Relaxed crystal structures

LaTh2C6 (C2/c), relaxed in r2SCAN:
{"group": "C2/c", "cell": {"a": 6.743, "b": 4.286, "c": 20.735, "beta": 103.91}, "sites": [["La", "4e", 0, 0.7944, 0.25], ["Th", "8f", -0.0025, 0.2067, 0.0796], ["C", "8f", 0.3, 0.1314, 0.0173], ["C", "8f", 0.3024, 0.1339, 0.3549], ["C", "8f", 0.295, 0.1369, 0.6797]]}

YTh2C6 (C2/c), relaxed in r2SCAN:
{"group": "C2/c", "cell": {"a": 6.582, "b": 4.218, "c": 20.332, "beta": 104.13}, "sites": [["Y", "4e", 0, 0.7846, 0.25], ["Th", "8f", -0.0011, 0.2005, 0.0826], ["C", "8f", 0.301, 0.1303, 0.0182], ["C", "8f", 0.2968, 0.1281, 0.3476], ["C", "8f", 0.3002, 0.1358, 0.6875]]}

YTh2C6 (C2/c), relaxed in PBEsol:
{"group": "C2/c", "cell": {"a": 6.477, "b": 4.194, "c": 20.049, "beta": 104.64}, "sites": [["Y", "4e", 0, 0.7959, 0.25], ["Th", "8f", 0.0004, 0.192, 0.083], ["C", "8f", 0.3023, 0.1278, 0.0181], ["C", "8f", 0.2959, 0.1259, 0.3472], ["C", "8f", 0.3019, 0.1306, 0.6876]]}

LaBC7 (Cmcm), relaxed in r2SCAN:
{"group": "Cmcm", "cell": {"a": 5.068, "b": 8.809, "c": 9.452}, "sites": [["La", "4a", 0, 0, 0], ["B", "4c", 0, 0.1786, 0.25], ["C", "4c", 0, 0.3479, 0.25], ["C", "4c", 0, 0.8421, 0.25], ["C", "4c", 0, 0.6751, 0.25], ["C", "8g", 0.2553, 0.0922, 0.25], ["C", "8g", 0.2537, 0.9274, 0.25]]}

CeTh2C6 (C2/c), relaxed in r2SCAN:
{"group": "C2/c", "cell": {"a": 6.671, "b": 4.257, "c": 20.294, "beta": 104.11}, "sites": [["Ce", "4e", 0, 0.7926, 0.25], ["Th", "8f", 0.0004, 0.2062, 0.0835], ["C", "8f", 0.3006, 0.1318, 0.0178], ["C", "8f", 0.2984, 0.1323, 0.3502], ["C", "8f", 0.3001, 0.1313, 0.6846]]}
